Relaxed structures: Fm-3m Pt(111) on Pm-3m BaNbO3(111)

13 cells of Pt(111) on 3 of BaNbO3(111), with [13-4] along [1-21]; the film is strained by −0.2% and −0.2% in the plane and +0.5% along its normal. The learned potential PET-MAD placed the film on the substrate, for up to three pairs of terminations. DFT then relaxed up to 6 Å on each side of the interface, with the rest of the substrate held and the rest of the film rigid, and the same atoms of each slab alone.

The interface (Ba15Nb15O45Pt78), relaxed in r2SCAN+rVV10:
153
Lattice="0 10.0112 0 -8.67 -5.0056 0 0 0 38.4" pbc="T T F"
Ba -5.785 -3.33 7.13
Ba -2.895 1.675 7.13
Ba -0.005 6.681 7.13
O -8.651 -3.369 7.444
O -7.208 -0.8 7.447
O -1.428 -0.8 7.447
O -5.761 1.636 7.444
O -4.318 4.206 7.447
O -2.871 6.642 7.444
O -4.379 -0.839 7.452
O -7.269 4.166 7.452
O -1.489 4.166 7.452
Nb -5.784 0.002 8.271
Nb -0.004 0.002 8.271
Nb -2.894 5.008 8.271
Ba -2.892 -1.667 9.485
Ba -5.782 3.338 9.485
Ba -0.002 3.338 9.485
O -5.785 -1.698 9.771
O -4.306 0.848 9.771
O -7.249 0.853 9.771
O -1.469 0.853 9.771
O -2.896 3.307 9.771
O -7.196 5.854 9.771
O -4.359 5.859 9.771
O -1.416 5.854 9.771
O -0.005 8.313 9.771
Nb -5.78 -3.336 10.796
Nb -2.89 1.67 10.796
Nb 0 6.676 10.796
O -7.225 -2.503 12.056
O -4.335 -2.503 12.056
Ba -5.78 0 12.056
O -2.89 0 12.056
Ba 0 0 12.056
O -7.225 2.503 12.056
O -4.335 2.503 12.056
O -1.445 2.503 12.056
O -5.78 5.006 12.056
Ba -2.89 5.006 12.056
O 0 5.006 12.056
O -1.445 7.508 12.056
Nb -2.89 -1.665 13.222
Nb -5.782 3.337 13.222
Nb 0 3.337 13.222
O -4.341 4.17 14.35
O -2.895 6.678 14.349
O -8.668 -3.328 14.371
Ba -5.792 -3.342 14.399
O -7.225 -0.836 14.359
O -4.334 -0.83 14.36
O -1.456 -0.836 14.371
O -5.786 1.672 14.358
Ba -2.881 1.665 14.397
O -7.223 4.168 14.371
O -1.442 4.173 14.351
Ba -0.002 6.688 14.398
Nb -5.782 -0.003 15.635
Nb -2.89 5.011 15.62
Nb -0.001 0.003 15.732
O -5.766 -1.688 16.628
O -7.26 0.83 16.625
O -4.328 0.865 16.625
O -1.464 0.856 16.648
O -2.89 3.327 16.608
O -4.349 5.849 16.612
O -1.441 5.853 16.611
O -7.205 5.845 16.656
O -0.013 8.323 16.653
Ba -8.658 -1.737 16.878
Ba -2.837 -1.617 16.881
Ba -5.852 3.363 16.872
Nb -3.052 1.787 18.005
Nb -0.018 6.492 18.012
Nb -5.61 6.75 18.018
Pt -4.943 -1.337 19.729
Pt -7.353 -0.035 19.73
Pt -5.025 1.395 19.732
Pt -3.629 3.629 19.728
Pt -1.315 5.05 19.735
Pt -3.715 6.345 19.748
Pt -7.276 -2.634 19.781
Pt -2.724 0.042 19.774
Pt -1.232 2.38 19.769
Pt -7.321 2.629 19.77
Pt -5.986 4.878 19.767
Pt -1.45 7.751 19.773
Pt -8.667 -5.001 20.004
Pt -6.861 1.175 22.15
Pt -4.899 3.089 22.103
Pt -0.226 4.202 22.105
Pt -2.872 4.996 22.096
Pt -3.515 7.711 22.112
Pt -8.241 -3.459 22.218
Pt -6.253 -1.527 22.154
Pt -1.536 -0.421 22.215
Pt -4.223 0.344 22.153
Pt -2.29 2.288 22.201
Pt -7.512 3.874 22.209
Pt -5.503 5.842 22.192
Pt -0.835 6.875 22.2
Pt -5.096 -2.714 24.448
Pt -7.778 -1.952 24.435
Pt -3.103 -0.816 24.43
Pt -5.771 -0.031 24.435
Pt -8.428 0.724 24.448
Pt -6.425 2.672 24.43
Pt -1.766 3.822 24.432
Pt -4.421 4.578 24.424
Pt -2.441 6.505 24.426
Pt -1.113 1.121 24.474
Pt -3.782 1.884 24.451
Pt -7.084 5.374 24.469
Pt -0.424 8.422 24.473
Pt -6.655 -3.144 26.695
Pt -4.654 -1.219 26.695
Pt -7.322 -0.449 26.695
Pt -2.653 0.706 26.695
Pt -5.321 1.476 26.695
Pt -7.989 2.246 26.695
Pt -0.652 2.631 26.695
Pt -3.32 3.401 26.695
Pt -5.988 4.171 26.695
Pt -8.656 4.941 26.695
Pt -1.319 5.327 26.695
Pt -3.987 6.097 26.695
Pt -1.986 8.022 26.695
Pt -8.209 -3.528 28.954
Pt -6.208 -1.603 28.954
Pt -1.54 -0.448 28.954
Pt -4.208 0.322 28.954
Pt -6.875 1.092 28.954
Pt -2.207 2.247 28.954
Pt -4.875 3.017 28.954
Pt -7.542 3.788 28.954
Pt -0.206 4.173 28.954
Pt -2.874 4.943 28.954
Pt -5.541 5.713 28.954
Pt -0.873 6.868 28.954
Pt -3.541 7.638 28.954
Pt -5.095 -2.754 31.252
Pt -7.763 -1.984 31.252
Pt -3.094 -0.829 31.252
Pt -5.762 -0.059 31.252
Pt -8.43 0.711 31.252
Pt -1.093 1.096 31.252
Pt -3.761 1.866 31.252
Pt -6.429 2.636 31.252
Pt -1.76 3.791 31.252
Pt -4.428 4.562 31.252
Pt -7.096 5.332 31.252
Pt -2.427 6.487 31.252
Pt -0.426 8.412 31.252

The strained slab of Fm-3m Pt(111) alone (Pt78), relaxed in r2SCAN+rVV10:
78
Lattice="0 10.0112 0 -8.67 -5.0056 0 0 0 25.6" pbc="T T F"
Pt -6.662 -3.087 7.116
Pt -4.662 -1.162 7.116
Pt -7.329 -0.392 7.116
Pt -2.661 0.763 7.116
Pt -5.329 1.533 7.116
Pt -7.996 2.303 7.116
Pt -0.66 2.689 7.116
Pt -3.328 3.459 7.116
Pt -5.996 4.229 7.116
Pt -8.663 4.999 7.116
Pt -1.327 5.384 7.116
Pt -3.995 6.154 7.116
Pt -1.994 8.079 7.116
Pt -8.219 -3.475 9.414
Pt -6.218 -1.549 9.414
Pt -1.549 -0.394 9.414
Pt -4.217 0.376 9.414
Pt -6.885 1.146 9.414
Pt -2.216 2.301 9.414
Pt -4.884 3.071 9.414
Pt -7.552 3.841 9.414
Pt -0.216 4.226 9.414
Pt -2.883 4.997 9.414
Pt -5.551 5.767 9.414
Pt -0.883 6.922 9.414
Pt -3.55 7.692 9.414
Pt -5.107 -2.704 11.671
Pt -7.775 -1.934 11.671
Pt -3.107 -0.779 11.671
Pt -5.774 -0.009 11.671
Pt -8.442 0.761 11.671
Pt -1.106 1.146 11.671
Pt -3.773 1.916 11.671
Pt -6.441 2.687 11.671
Pt -1.773 3.842 11.671
Pt -4.44 4.612 11.671
Pt -7.108 5.382 11.671
Pt -2.44 6.537 11.671
Pt -0.439 8.462 11.671
Pt -6.661 -3.088 13.928
Pt -4.66 -1.162 13.928
Pt -7.328 -0.392 13.928
Pt -2.66 0.763 13.928
Pt -5.327 1.533 13.928
Pt -7.995 2.303 13.928
Pt -0.659 2.688 13.928
Pt -3.326 3.458 13.928
Pt -5.994 4.228 13.928
Pt -8.662 4.998 13.928
Pt -1.326 5.383 13.928
Pt -3.994 6.153 13.928
Pt -1.993 8.079 13.928
Pt -8.215 -3.472 16.186
Pt -6.215 -1.546 16.186
Pt -1.546 -0.391 16.186
Pt -4.214 0.379 16.186
Pt -6.882 1.149 16.186
Pt -2.213 2.304 16.186
Pt -4.881 3.074 16.186
Pt -7.548 3.844 16.186
Pt -0.212 4.229 16.186
Pt -2.88 4.999 16.186
Pt -5.548 5.769 16.186
Pt -0.879 6.925 16.186
Pt -3.547 7.695 16.186
Pt -5.101 -2.698 18.484
Pt -7.769 -1.927 18.484
Pt -3.1 -0.772 18.484
Pt -5.768 -0.002 18.484
Pt -8.436 0.768 18.484
Pt -1.1 1.153 18.484
Pt -3.767 1.923 18.484
Pt -6.435 2.693 18.484
Pt -1.767 3.848 18.484
Pt -4.434 4.618 18.484
Pt -7.102 5.388 18.484
Pt -2.433 6.543 18.484
Pt -0.433 8.469 18.484
